Relaxed surfaces of Ba2CaPd3O6 (Fmmm)

Miller indices refer to the conventional cell with roughly a = 8.7 Å, b = 11.5 Å, c = 14.9 Å. A slab's termination, or an adsorbate's site, needn't be the most stable one. Unless it was free, the lattice is the bulk crystal's, which may come from another functional.

A (011) slab with OH added as an adsorbate (8 Ba, 4 Ca, 1 H, 25 O and 12 Pd atoms, net moment 1 μB), relaxed in r2SCAN with the first 16 atoms held:
50
Lattice="8.768 0 0 0 9.4481 0 0 0 25.2466" pbc="T T F"
Ba 8.757 7.934 7.011
O 1.557 5.465 7.105
O 7.204 5.463 7.098
Ca 8.765 3.668 7.401
O 8.763 1.309 7.551
Pd 2.995 4.154 7.649
Pd 5.762 4.155 7.647
O 4.378 2.877 8.118
Ba 2.126 1.227 9.042
Ba 6.631 1.23 9.043
O 1.592 7.953 8.981
O 7.162 7.951 8.98
O 7.212 3.865 9.147
Pd 1.505 5.888 9.06
Pd 7.253 5.886 9.056
O 1.548 3.866 9.151
O 4.376 9.108 9.846
Pd 2.986 7.741 10.461
Pd 5.762 7.738 10.452
Ca 8.758 7.949 10.729
O 8.749 1.006 10.861
O 1.667 6.289 11.067
O 7.069 6.272 11.061
Ba 4.433 4.499 11.238
Ba 0.059 4.007 11.502
O 2.71 2.118 11.672
O 6.014 2.145 11.701
O 4.38 7.422 11.898
Ca 4.367 0.444 12.026
Pd 1.376 0.688 12.306
Pd 7.356 0.714 12.31
O 8.747 8.775 12.906
O 3.044 4.522 13.417
O 5.903 4.547 13.631
Pd 2.933 2.531 13.665
Pd 5.772 2.534 13.715
Ba 2.239 7.108 13.748
Ba 6.556 7.182 13.666
O 2.765 0.459 13.777
O 5.959 0.491 13.778
O 0.007 5.273 14.149
Pd 7.382 4.179 14.952
Pd 1.337 4.099 15.061
O 4.517 7.231 15.161
Ca 4.285 4.846 15.392
O 2.817 2.925 15.612
O 5.89 2.981 15.667
Ba 4.378 0.328 15.755
O 2.047 5.671 16.212
H 1.576 5.674 17.049

A (011) slab with OH added as an adsorbate (8 Ba, 4 Ca, 1 H, 25 O and 12 Pd atoms, net moment 1 μB), relaxed in r2SCAN with the first 16 atoms held:
50
Lattice="8.768 0 0 0 9.4481 0 0 0 25.2466" pbc="T T F"
Ba 8.757 7.934 7.011
O 1.557 5.465 7.105
O 7.204 5.463 7.098
Ca 8.765 3.668 7.401
O 8.763 1.309 7.551
Pd 2.995 4.154 7.649
Pd 5.762 4.155 7.647
O 4.378 2.877 8.118
Ba 2.126 1.227 9.042
Ba 6.631 1.23 9.043
O 1.592 7.953 8.981
O 7.162 7.951 8.98
O 7.212 3.865 9.147
Pd 1.505 5.888 9.06
Pd 7.253 5.886 9.056
O 1.548 3.866 9.151
O 4.373 9.11 9.847
Pd 2.984 7.743 10.462
Pd 5.761 7.74 10.454
Ca 8.757 7.944 10.729
O 8.746 1.003 10.863
O 1.667 6.289 11.066
O 7.067 6.273 11.06
Ba 4.433 4.496 11.248
Ba 0.076 4.005 11.5
O 2.694 2.124 11.676
O 6.01 2.132 11.694
O 4.377 7.427 11.899
Ca 4.357 0.446 12.028
Pd 1.37 0.689 12.31
Pd 7.353 0.706 12.309
O 8.746 8.772 12.906
O 3.057 4.53 13.413
O 5.928 4.531 13.63
Pd 2.919 2.539 13.667
Pd 5.781 2.522 13.708
Ba 6.552 7.175 13.671
O 2.756 0.463 13.781
O 5.953 0.478 13.773
Ba 2.242 7.091 13.75
O 0.016 5.273 14.185
Pd 7.394 4.167 14.969
Pd 1.338 4.1 15.104
O 4.513 7.223 15.158
Ca 4.303 4.824 15.394
O 2.824 2.921 15.622
O 5.902 2.96 15.663
Ba 4.376 0.326 15.75
O 2.064 5.661 16.244
H 1.669 5.623 17.119

A (011) slab with O added as an adsorbate (8 Ba, 4 Ca, 25 O and 12 Pd atoms, net moment 2 μB), relaxed in r2SCAN with the first 16 atoms held:
49
Lattice="8.768 0 0 0 9.4481 0 0 0 25.2466" pbc="T T F"
Ba 8.757 7.934 7.011
O 1.557 5.465 7.105
O 7.204 5.463 7.098
Ca 8.765 3.668 7.401
O 8.763 1.309 7.551
Pd 2.995 4.154 7.649
Pd 5.762 4.155 7.647
O 4.378 2.877 8.118
Ba 2.126 1.227 9.042
Ba 6.631 1.23 9.043
O 1.592 7.953 8.981
O 7.162 7.951 8.98
O 7.212 3.865 9.147
Pd 1.505 5.888 9.06
Pd 7.253 5.886 9.056
O 1.548 3.866 9.151
O 4.379 9.103 9.845
Pd 2.99 7.739 10.458
Pd 5.765 7.736 10.456
Ca 8.76 7.933 10.72
O 8.764 0.974 10.852
O 1.684 6.279 11.069
O 7.072 6.278 11.064
Ba 4.366 4.491 11.309
Ba 8.764 4.067 11.58
O 2.717 2.111 11.661
O 6.044 2.114 11.664
O 4.378 7.414 11.898
Ca 4.382 0.457 12.02
Pd 1.386 0.682 12.296
Pd 7.371 0.68 12.292
O 8.763 8.765 12.895
O 2.79 4.52 13.552
O 5.95 4.526 13.555
Pd 2.875 2.506 13.667
Pd 5.871 2.51 13.669
Ba 2.216 7.171 13.701
Ba 6.538 7.168 13.7
O 2.787 0.451 13.766
O 5.971 0.455 13.765
O 8.759 5.46 14.146
Pd 1.354 4.207 15.007
Pd 7.393 4.205 15.005
O 4.376 7.08 15.163
Ca 4.374 4.738 15.312
O 2.813 2.937 15.614
O 5.929 2.936 15.62
Ba 4.383 0.452 15.757
O 8.758 3.984 16.331

A (011) slab with O added as an adsorbate (8 Ba, 4 Ca, 25 O and 12 Pd atoms), relaxed in r2SCAN with the first 16 atoms held:
49
Lattice="8.768 0 0 0 9.4481 0 0 0 25.2466" pbc="T T F"
Ba 8.757 7.934 7.011
O 1.557 5.465 7.105
O 7.204 5.463 7.098
Ca 8.765 3.668 7.401
O 8.763 1.309 7.551
Pd 2.995 4.154 7.649
Pd 5.762 4.155 7.647
O 4.378 2.877 8.118
Ba 2.126 1.227 9.042
Ba 6.631 1.23 9.043
O 1.592 7.953 8.981
O 7.162 7.951 8.98
O 7.212 3.865 9.147
Pd 1.505 5.888 9.06
Pd 7.253 5.886 9.056
O 1.548 3.866 9.151
O 4.376 9.122 9.864
Pd 2.987 7.749 10.467
Pd 5.762 7.746 10.46
Ca 8.763 7.945 10.702
O 8.741 1.008 10.845
O 1.687 6.274 11.068
O 7.072 6.276 11.065
Ba 4.337 4.529 11.335
Ba 0.011 3.927 11.456
O 2.662 2.16 11.682
O 6.055 2.17 11.705
O 4.376 7.436 11.911
Ca 4.368 0.499 12.04
Pd 1.368 0.688 12.285
Pd 7.353 0.706 12.304
O 8.747 8.752 12.882
O 2.816 4.58 13.587
O 5.848 4.587 13.622
Ba 6.621 7.19 13.612
Pd 2.85 2.551 13.693
Pd 5.827 2.556 13.711
Ba 2.17 7.206 13.72
O 2.759 0.478 13.768
O 5.953 0.492 13.786
O 8.704 5.509 14.482
Pd 1.305 4.246 15.053
Pd 7.315 4.278 15.084
O 4.587 7.195 15.106
Ca 4.291 4.781 15.41
O 2.757 2.971 15.641
O 5.864 2.994 15.668
Ba 4.302 0.461 15.779
O 3.442 7.036 16.033

A (011) slab with O2H added as an adsorbate (8 Ba, 4 Ca, 1 H, 26 O and 12 Pd atoms, net moment 1 μB), relaxed in r2SCAN with the first 16 atoms held:
51
Lattice="8.768 0 0 0 9.4481 0 0 0 25.2466" pbc="T T F"
Ba 8.757 7.934 7.011
O 1.557 5.465 7.105
O 7.204 5.463 7.098
Ca 8.765 3.668 7.401
O 8.763 1.309 7.551
Pd 2.995 4.154 7.649
Pd 5.762 4.155 7.647
O 4.378 2.877 8.118
Ba 2.126 1.227 9.042
Ba 6.631 1.23 9.043
O 1.592 7.953 8.981
O 7.162 7.951 8.98
O 7.212 3.865 9.147
Pd 1.505 5.888 9.06
Pd 7.253 5.886 9.056
O 1.548 3.866 9.151
O 4.378 9.101 9.843
Pd 2.987 7.738 10.459
Pd 5.768 7.737 10.458
Ca 8.76 7.944 10.717
O 8.753 0.984 10.858
O 1.673 6.28 11.072
O 7.081 6.278 11.066
Ba 4.369 4.511 11.266
O 2.703 2.125 11.646
Ba 0.004 4.056 11.577
O 6.041 2.122 11.67
O 4.378 7.409 11.899
Ca 4.376 0.453 12.008
Pd 1.382 0.689 12.293
Pd 7.366 0.688 12.301
O 8.759 8.77 12.905
O 2.758 4.532 13.515
O 6.041 4.531 13.503
Pd 2.949 2.525 13.641
Pd 5.83 2.519 13.659
Ba 2.199 7.17 13.705
Ba 6.534 7.199 13.698
O 2.797 0.47 13.753
O 5.956 0.471 13.772
O 0.031 5.427 14.409
Pd 1.502 4.222 15.137
Pd 7.272 4.31 15.103
O 4.375 7.134 15.15
Ca 4.385 4.791 15.292
O 2.971 2.937 15.594
O 5.864 2.981 15.629
Ba 4.35 0.438 15.75
O 0.78 3.89 16.917
O 8.085 4.059 16.959
H 7.787 3.151 17.144

A (011) slab with O2H added as an adsorbate (8 Ba, 4 Ca, 1 H, 26 O and 12 Pd atoms, net moment 1 μB), relaxed in r2SCAN with the first 16 atoms held:
51
Lattice="8.768 0 0 0 9.4481 0 0 0 25.2466" pbc="T T F"
Ba 8.757 7.934 7.011
O 1.557 5.465 7.105
O 7.204 5.463 7.098
Ca 8.765 3.668 7.401
O 8.763 1.309 7.551
Pd 2.995 4.154 7.649
Pd 5.762 4.155 7.647
O 4.378 2.877 8.118
Ba 2.126 1.227 9.042
Ba 6.631 1.23 9.043
O 1.592 7.953 8.981
O 7.162 7.951 8.98
O 7.212 3.865 9.147
Pd 1.505 5.888 9.06
Pd 7.253 5.886 9.056
O 1.548 3.866 9.151
O 4.378 9.099 9.84
Pd 2.987 7.738 10.458
Pd 5.767 7.736 10.456
Ca 8.76 7.943 10.718
O 8.751 0.988 10.858
O 1.673 6.281 11.071
O 7.082 6.279 11.065
Ba 4.37 4.511 11.272
O 2.696 2.123 11.646
Ba 0.012 4.045 11.565
O 6.038 2.123 11.667
O 4.378 7.408 11.897
Ca 4.373 0.453 12.005
Pd 1.38 0.688 12.293
Pd 7.364 0.691 12.3
O 8.755 8.77 12.905
O 2.752 4.527 13.509
O 6.033 4.53 13.506
Pd 2.946 2.524 13.641
Pd 5.822 2.518 13.657
Ba 2.197 7.166 13.702
Ba 6.538 7.195 13.693
O 2.797 0.466 13.751
O 5.952 0.47 13.767
O 0.026 5.438 14.425
Pd 1.502 4.233 15.146
Pd 7.271 4.303 15.102
O 4.374 7.133 15.154
Ca 4.386 4.794 15.294
O 2.974 2.943 15.591
O 5.861 2.978 15.626
Ba 4.347 0.427 15.745
O 0.784 3.946 16.936
O 8.082 4.02 16.957
H 7.835 3.09 17.086

A (011) slab (8 Ba, 4 Ca, 24 O and 12 Pd atoms), relaxed in r2SCAN with the first 16 atoms held:
48
Lattice="8.768 0 0 0 9.4481 0 0 0 25.2466" pbc="T T F"
Ba 8.757 7.934 7.011
O 1.557 5.465 7.105
O 7.204 5.463 7.098
Ca 8.765 3.668 7.401
O 8.763 1.309 7.551
Pd 2.995 4.154 7.649
Pd 5.762 4.155 7.647
O 4.378 2.877 8.118
Ba 2.126 1.227 9.042
Ba 6.631 1.23 9.043
O 1.592 7.953 8.981
O 7.162 7.951 8.98
O 7.212 3.865 9.147
Pd 1.505 5.888 9.06
Pd 7.253 5.886 9.056
O 1.548 3.866 9.151
O 4.379 9.128 9.864
Pd 5.765 7.749 10.463
Pd 2.989 7.753 10.465
Ca 8.759 7.93 10.723
O 8.762 1.005 10.831
O 1.694 6.275 11.068
O 7.06 6.271 11.063
Ba 4.373 4.536 11.309
Ba 0.006 3.924 11.436
O 2.675 2.181 11.676
O 6.08 2.185 11.681
O 4.378 7.451 11.916
Ca 4.38 0.527 12.025
Pd 1.382 0.703 12.282
Pd 7.375 0.708 12.283
O 8.76 8.777 12.884
O 2.819 4.592 13.595
O 5.934 4.593 13.601
Pd 2.863 2.569 13.684
Pd 5.89 2.572 13.688
Ba 2.247 7.231 13.708
Ba 6.508 7.228 13.705
O 2.78 0.505 13.765
O 5.978 0.507 13.766
O 8.762 5.583 14.633
Pd 1.377 4.305 15.103
Pd 7.379 4.304 15.105
O 4.377 7.144 15.195
Ca 4.376 4.789 15.343
O 2.814 2.99 15.64
O 5.937 2.991 15.647
Ba 4.383 0.533 15.737

A (010) slab (8 Ba, 4 Ca, 24 O and 12 Pd atoms), relaxed in r2SCAN+rVV10:
48
Lattice="8.6502 0 0 -4.2518 7.5331 0 0 0 27.1935" pbc="T T F"
Ba 4.325 0 8.092
Ba 2.199 3.767 8.924
O 2.248 0.684 9.352
O 4.691 2.201 9.373
O -0.262 2.346 9.366
O 4.661 5.187 9.366
O -0.293 5.332 9.373
O 2.15 6.849 9.352
Ca 6.57 1.347 10.591
Ca -2.171 6.186 10.591
Pd 0.843 1.35 10.693
Pd 4.833 3.742 10.723
Pd -0.435 3.791 10.723
Pd 3.556 6.183 10.693
Pd 3.524 1.338 10.791
Pd 0.874 6.195 10.791
O -0.428 2.207 12.03
O 4.826 5.326 12.03
O 2.127 0.546 12.067
O 4.813 2.218 12.09
O -0.415 5.315 12.09
O 2.272 6.987 12.067
Ba 2.199 3.767 13.478
Ba 4.325 0 13.627
Ba -2.126 3.767 13.566
Ba 0 0 13.715
O 6.036 1.548 15.103
O 0.073 3.221 15.127
O 4.326 4.312 15.127
O -1.638 5.985 15.103
O 2.627 1.56 15.163
O 1.772 5.973 15.163
Pd -1.325 2.428 16.402
Pd 5.723 5.105 16.402
Pd 6.016 0.025 16.471
Pd 1.357 2.417 16.501
Pd 3.042 5.116 16.501
Pd -1.618 7.508 16.471
Ca 4.28 2.42 16.603
Ca 0.119 5.113 16.603
O 2.461 1.42 17.828
O 6.158 1.565 17.82
O -0.049 3.083 17.841
O 4.447 4.45 17.841
O -1.76 5.968 17.82
O 1.937 6.113 17.828
Ba 0 0 18.269
Ba -2.126 3.767 19.102

A (111) slab (8 Ba, 4 Ca, 24 O and 12 Pd atoms), relaxed in r2SCAN+rVV10:
48
Lattice="7.1747 0 0 -2.6514 8.2338 0 0 0 28.7742" pbc="T T F"
O 2.515 5.316 8.291
Ca 2.894 0.939 9.048
Pd 1.112 6.343 9.188
O 2.196 8.102 9.236
O 3.91 2.989 9.346
Pd 2 3.75 9.311
O 0.113 4.568 9.458
Ba 6.382 2.062 9.774
Ba 4.874 5.634 10.02
O -0.106 7.427 10.48
O 1.682 2.172 10.66
Pd 1.805 7.94 11.199
Pd 3.549 2.715 11.308
O 6.362 0.142 11.775
O 5.426 3.372 11.849
Ba 1.721 0.448 12.763
Ba 0.713 4.697 12.753
O -1.814 6.113 13.033
Pd 3.467 6.919 13.172
O 1.562 7.611 13.226
O 3.241 2.675 13.348
Pd 4.376 4.359 13.285
Ca 5.309 1.546 13.373
O 0.228 2.308 14.234
O 3.203 5.42 14.54
O 0.19 5.053 15.426
Ca -1.878 6.183 15.401
O 1.869 0.117 15.548
Pd -0.945 3.369 15.489
Pd -0.036 0.809 15.602
O 5.245 1.615 15.741
Ba 2.718 3.031 16.021
Ba 1.71 7.28 16.011
O 5.18 4.356 16.925
O 4.243 7.586 16.999
Pd -0.118 5.013 17.466
Pd -1.026 8.022 17.575
O 1.749 5.556 18.115
O 3.537 0.301 18.294
Ba 5.732 2.094 18.754
Ba 4.224 5.666 19
O 3.318 3.161 19.317
O -0.479 4.739 19.429
Pd 1.431 3.979 19.463
O -1.416 7.86 19.538
Pd 2.319 1.385 19.587
Ca 0.537 6.789 19.726
O 0.916 2.412 20.483

A (011) slab (12 Ba, 6 Ca, 36 O and 18 Pd atoms), relaxed in r2SCAN+rVV10:
72
Lattice="8.7231 0 0 0 9.3944 0 0 0 29.7615" pbc="T T F"
Ba 0 7.95 8.262
O 1.557 5.441 8.364
O 7.166 5.441 8.364
Ca 0 3.659 8.681
O 0 1.304 8.799
Pd 2.987 4.147 8.946
Pd 5.736 4.147 8.946
O 4.362 2.899 9.544
O 1.593 7.939 10.229
O 7.13 7.939 10.229
Ba 2.139 1.243 10.308
Ba 6.584 1.243 10.308
Pd 1.485 5.881 10.317
Pd 7.238 5.881 10.317
O 1.554 3.867 10.439
O 7.169 3.867 10.439
O 4.362 9.077 11.113
Pd 2.977 7.716 11.714
Pd 5.746 7.716 11.714
Ca 0 7.928 11.957
O 0 0.983 12.064
O 1.655 6.269 12.319
O 7.068 6.269 12.319
Ba 4.362 4.425 12.482
Ba 0 4.043 12.803
O 2.712 2.108 12.888
O 6.011 2.108 12.888
O 4.362 7.398 13.171
Ca 4.362 0.464 13.31
Pd 1.384 0.684 13.512
Pd 7.339 0.684 13.512
O 0 8.747 14.208
O 2.74 4.506 14.735
O 5.983 4.506 14.735
Pd 2.849 2.485 14.881
Pd 5.874 2.485 14.881
Ba 2.192 7.183 14.881
Ba 6.531 7.183 14.881
O 2.74 0.465 15.027
O 5.983 0.465 15.027
O 0 5.618 15.553
Pd 1.384 4.287 16.249
Pd 7.339 4.287 16.249
Ca 4.362 4.506 16.452
O 4.362 6.967 16.59
O 2.712 2.863 16.874
O 6.011 2.863 16.874
Ba 0 0.928 16.958
Ba 4.362 0.546 17.279
O 1.655 8.096 17.442
O 7.068 8.096 17.442
O 0 3.988 17.698
Ca 0 6.438 17.805
Pd 2.977 6.649 18.048
Pd 5.746 6.649 18.048
O 4.362 5.289 18.648
O 1.554 1.104 19.322
O 7.169 1.104 19.322
Pd 1.485 8.484 19.444
Pd 7.238 8.484 19.444
Ba 2.139 3.728 19.454
Ba 6.584 3.728 19.454
O 1.593 6.427 19.532
O 7.13 6.427 19.532
O 4.362 2.072 20.217
Pd 2.987 0.824 20.816
Pd 5.736 0.824 20.816
O 0 3.667 20.963
Ca 0 1.312 21.08
O 1.557 8.924 21.397
O 7.166 8.924 21.397
Ba 0 6.415 21.5

A (011) slab (12 Ba, 6 Ca, 36 O and 18 Pd atoms), relaxed in r2SCAN+rVV10:
72
Lattice="8.7231 0 0 0 9.3944 0 0 0 29.7615" pbc="T T F"
Ba 0 7.961 8.25
O 1.559 5.461 8.365
O 7.165 5.461 8.365
Ca 0 3.671 8.67
O 0 1.313 8.794
Pd 2.999 4.182 8.986
Pd 5.724 4.182 8.986
O 4.362 2.957 9.658
O 1.591 7.948 10.227
O 7.132 7.948 10.227
Ba 2.133 1.261 10.308
Ba 6.59 1.261 10.308
Pd 1.462 5.891 10.316
Pd 7.261 5.891 10.316
O 1.515 3.878 10.449
O 7.209 3.878 10.449
O 4.362 9.079 11.107
Pd 2.975 7.719 11.708
Pd 5.748 7.719 11.708
Ca 0 7.943 11.959
O 0 0.991 12.068
O 1.646 6.282 12.321
O 7.078 6.282 12.321
Ba 4.362 4.408 12.462
Ba 0 4.05 12.807
O 2.715 2.108 12.889
O 6.008 2.108 12.889
O 4.362 7.4 13.164
Ca 4.362 0.461 13.306
Pd 1.385 0.689 13.515
Pd 7.338 0.689 13.515
O 0 8.755 14.213
O 2.742 4.505 14.735
O 5.981 4.505 14.735
Pd 2.856 2.485 14.881
Pd 5.867 2.485 14.881
Ba 2.195 7.183 14.881
Ba 6.528 7.183 14.881
O 2.742 0.466 15.026
O 5.981 0.466 15.026
O 0 5.611 15.549
Pd 1.385 4.282 16.246
Pd 7.338 4.282 16.246
Ca 4.362 4.51 16.455
O 4.362 6.965 16.597
O 2.715 2.863 16.873
O 6.008 2.863 16.873
Ba 0 0.921 16.955
Ba 4.362 0.563 17.299
O 1.646 8.083 17.441
O 7.078 8.083 17.441
O 0 3.98 17.693
Ca 0 6.422 17.802
Pd 2.975 6.646 18.053
Pd 5.748 6.646 18.053
O 4.362 5.287 18.654
O 1.515 1.093 19.313
O 7.209 1.093 19.313
Pd 1.462 8.475 19.445
Pd 7.261 8.475 19.445
Ba 2.133 3.71 19.454
Ba 6.59 3.71 19.454
O 1.591 6.418 19.534
O 7.132 6.418 19.534
O 4.362 2.014 20.104
Pd 2.999 0.789 20.776
Pd 5.724 0.789 20.776
O 0 3.658 20.967
Ca 0 1.3 21.092
O 1.559 8.904 21.397
O 7.165 8.904 21.397
Ba 0 6.404 21.512

A (131) slab (16 Ba, 8 Ca, 48 O and 24 Pd atoms), relaxed in r2SCAN+rVV10 with the first 50 atoms held:
96
Lattice="8.6502 0 0 -2.0527 12.6544 0 0 0 31.4782" pbc="T T F"
Pd -1.599 11.904 12.324
Pd 1.746 11.807 12.372
O 4.33 8.463 12.552
O 0.485 1.23 12.831
O 3.944 1.116 12.894
O 0.069 7.311 13.133
Ba 4.325 3.847 13.196
Ba 0 3.952 13.405
Pd 5.655 9.769 13.4
Ca -0.01 9.644 13.463
Pd 2.961 9.658 13.456
O 2.684 5.947 13.821
O 6.143 5.829 13.875
O -1.745 11.156 14.212
O 1.714 11.038 14.266
Pd 1.437 7.327 14.631
Ca 4.408 7.341 14.624
Ba 6.451 0.378 14.682
Pd 7.393 7.216 14.687
Ba 2.126 0.484 14.891
O 4.33 9.674 14.954
O 2.507 3.214 15.193
O 5.966 3.101 15.256
O 0.069 8.521 15.535
Pd 2.653 5.177 15.715
Pd 5.997 5.081 15.763
O -0.069 1.737 15.944
O 2.684 7.158 16.222
O 6.143 7.044 16.285
O 4.32 0.584 16.525
Ba 6.524 9.775 16.587
Pd 7.213 2.931 16.847
Pd 1.257 3.042 16.791
Ba 2.199 9.88 16.796
Ca 4.242 2.917 16.854
O 4.884 11.875 17.212
O -0.308 11.757 17.266
O 2.507 4.429 17.603
O 5.966 4.311 17.657
Ca 0.01 0.614 18.015
Pd 5.689 0.601 18.022
Pd 2.995 0.489 18.078
Ba 0 6.306 18.074
O -0.069 2.947 18.345
Ba 4.325 6.411 18.283
O -0.485 9.028 18.647
O 4.706 9.142 18.585
O 4.32 1.795 18.926
Pd 4.852 11.105 19.106
Pd -0.454 11.009 19.155
Ba -0.076 1.573 8.276
O -0.556 4.106 8.562
Pd -0.373 6.13 9.095
O 2.051 2.661 9.202
O 6.528 1.558 9.725
O -0.063 7.939 9.701
Pd 3.441 3.953 9.986
Ba 0.115 10.441 9.978
Pd 0.748 3.892 10.1
Ca 6.433 3.853 10.145
O 0.528 0.054 10.402
O 1.806 12.587 10.522
O 4.718 5.275 10.712
O -0.472 5.284 10.898
Pd 5.155 1.332 11.233
Ca 2.235 1.434 11.193
Pd 7.877 1.428 11.249
Ba 2.08 7.047 11.423
O 2.163 3.841 11.545
Ba 6.449 7.284 11.473
O 6.979 9.926 11.839
O 1.673 9.803 11.871
O 6.524 2.638 12.131
O 2.126 7.62 19.347
O 1.671 0.332 19.639
O 6.977 0.455 19.608
O 6.487 6.417 19.933
Ba 2.201 2.974 20.006
Ba 6.57 3.211 20.055
Pd 0.773 8.83 20.229
Pd 3.495 8.926 20.246
Ca 6.415 8.824 20.285
O 0.472 4.974 20.581
O 3.932 4.984 20.766
O 4.791 10.326 20.956
O -0.528 10.205 21.077
Ca 2.217 6.405 21.333
Pd -0.748 6.367 21.378
Pd 5.209 6.305 21.492
Ba 6.483 12.472 21.5
O 0.063 2.319 21.777
O 2.122 8.7 21.754
O 6.599 7.598 22.276
Pd 0.373 4.129 22.383
O 0.556 6.152 22.916
Ba 0.076 8.685 23.202

A (001) slab (16 Ba, 8 Ca, 48 O and 24 Pd atoms), relaxed in r2SCAN+rVV10:
96
Lattice="8.7231 0 0 0 11.3935 0 0 0 30.7402" pbc="T T F"
Ba 6.542 2.848 8.203
Ba 6.542 8.545 8.203
O 4.672 1.341 8.858
O 8.413 4.356 8.858
O 8.413 7.038 8.858
O 4.672 10.053 8.858
Ca 0.475 0 9.185
Ca 3.886 5.697 9.185
Pd 6.097 0 9.275
Pd 6.987 5.697 9.275
Pd 3.306 0 9.432
Pd 1.055 5.697 9.432
O 7.508 1.34 9.976
O 5.577 4.357 9.976
O 5.577 7.037 9.976
O 7.508 10.053 9.976
O 1.957 1.345 10.217
O 2.404 4.352 10.217
O 2.404 7.041 10.217
O 1.957 10.049 10.217
Pd 7.441 0 11.567
Ba 4.119 2.59 11.594
Ba 0.242 3.107 11.594
Pd 5.643 5.697 11.567
Ba 0.242 8.287 11.594
Ba 4.119 8.803 11.594
Pd 1.73 0 11.695
Pd 2.632 5.697 11.695
O 7.2 1.318 13.07
O 5.884 4.379 13.07
O 5.884 7.014 13.07
O 7.2 10.076 13.07
O 1.752 1.361 13.208
O 2.61 4.336 13.208
O 2.61 7.058 13.208
O 1.752 10.032 13.208
Pd 5.838 0 13.825
Pd 7.247 5.697 13.825
Pd 3.074 0 13.974
Pd 1.287 5.697 13.974
Ca 0.102 0 14.182
Ca 4.26 5.697 14.182
O 4.461 1.342 14.553
O 8.624 4.355 14.553
O 8.624 7.039 14.553
O 4.461 10.052 14.553
Ba 6.542 2.848 15.287
Ba 6.542 8.545 15.287
Ba 2.181 2.848 15.453
Ba 2.181 8.545 15.453
O 0.1 1.342 16.187
O 4.262 4.355 16.187
O 4.262 7.039 16.187
O 0.1 10.052 16.187
Ca 4.464 0 16.558
Ca 8.621 5.697 16.558
Pd 7.436 0 16.766
Pd 5.649 5.697 16.766
Pd 1.476 0 16.915
Pd 2.885 5.697 16.915
O 6.113 1.361 17.532
O 6.971 4.336 17.532
O 6.971 7.058 17.532
O 6.113 10.032 17.532
O 2.839 1.318 17.67
O 1.523 4.379 17.67
O 1.523 7.014 17.67
O 2.839 10.076 17.67
Pd 6.091 0 19.045
Pd 6.994 5.697 19.045
Ba 8.481 2.59 19.146
Ba 4.604 3.107 19.146
Ba 4.604 8.287 19.146
Ba 8.481 8.803 19.146
Pd 3.08 0 19.173
Pd 1.282 5.697 19.173
O 6.319 1.345 20.523
O 6.766 4.352 20.523
O 6.766 7.041 20.523
O 6.319 10.049 20.523
O 3.146 1.34 20.764
O 1.215 4.357 20.764
O 1.215 7.037 20.764
O 3.146 10.053 20.764
Pd 7.668 0 21.308
Pd 5.417 5.697 21.308
Pd 1.736 0 21.465
Pd 2.626 5.697 21.465
Ca 4.837 0 21.555
Ca 8.248 5.697 21.555
O 0.31 1.341 21.882
O 4.051 4.356 21.882
O 4.051 7.038 21.882
O 0.31 10.053 21.882
Ba 2.181 2.848 22.537
Ba 2.181 8.545 22.537

A (111) slab (12 Ba, 6 Ca, 36 O and 18 Pd atoms), relaxed in r2SCAN+rVV10 with the first 26 atoms held:
72
Lattice="7.1747 0 0 -2.6514 8.2338 0 0 0 35.058" pbc="T T F"
O 0.188 2.289 14.184
O 3.243 5.439 14.59
Pd -0.953 3.359 15.476
O 0.188 5.037 15.458
Ca -1.872 6.185 15.463
O 1.851 0.118 15.564
Pd -0.062 0.816 15.58
O 5.227 1.601 15.667
Ba 1.716 7.253 15.958
Ba 2.856 3.076 16.087
O 5.227 4.349 16.941
O 4.232 7.662 17.052
Pd -0.062 4.923 17.484
Pd -1.03 8.125 17.574
O 1.851 5.387 18.006
O 3.507 0.466 18.117
Ba 5.878 1.739 18.971
Ba 4.367 5.796 19.1
O 3.507 3.214 19.391
Pd 1.621 3.999 19.478
O -0.292 4.697 19.494
Pd 2.512 1.456 19.582
Ca 0.78 6.864 19.595
O -1.28 8.012 19.6
O 2.839 7.61 20.468
O 1.372 2.526 20.874
O 2.474 5.32 8.272
Ca 2.87 0.953 9.06
Pd 1.082 6.352 9.175
O 2.171 8.109 9.234
O 3.885 3.003 9.347
Pd 1.971 3.761 9.304
O 0.082 4.576 9.441
Ba 6.355 2.072 9.768
Ba 4.871 5.649 10.034
O -0.124 7.437 10.484
O 1.657 2.194 10.672
Pd 1.796 7.925 11.197
Pd 3.523 2.744 11.31
O 6.36 0.117 11.761
O 5.405 3.396 11.838
Ba 1.719 0.452 12.772
Ba 0.718 4.645 12.77
O -1.798 6.123 13.073
Pd 3.481 6.922 13.188
O 1.563 7.595 13.227
Ca 5.286 1.546 13.335
O 3.222 2.705 13.349
Pd 4.383 4.373 13.301
O 5.512 2.11 21.709
Ca 3.448 3.269 21.723
Pd 4.351 0.442 21.757
O 4.519 5.453 21.831
Pd 2.601 6.126 21.87
O 0.705 6.926 21.985
Ba 0.841 0.17 22.288
Ba -0.16 4.363 22.286
O 3.329 1.419 23.22
O 2.374 4.698 23.297
Pd 5.21 2.071 23.748
Pd 4.286 5.123 23.861
O -0.098 2.621 24.386
O -0.968 5.612 24.574
Ba 1.211 7.4 25.024
Ba 2.379 2.743 25.29
O 1.478 0.239 25.617
O 4.849 1.812 25.711
Pd 6.763 1.054 25.753
O 3.911 4.939 25.824
Pd 5.001 6.697 25.882
Ca 5.864 3.862 25.998
O 3.608 7.728 26.786
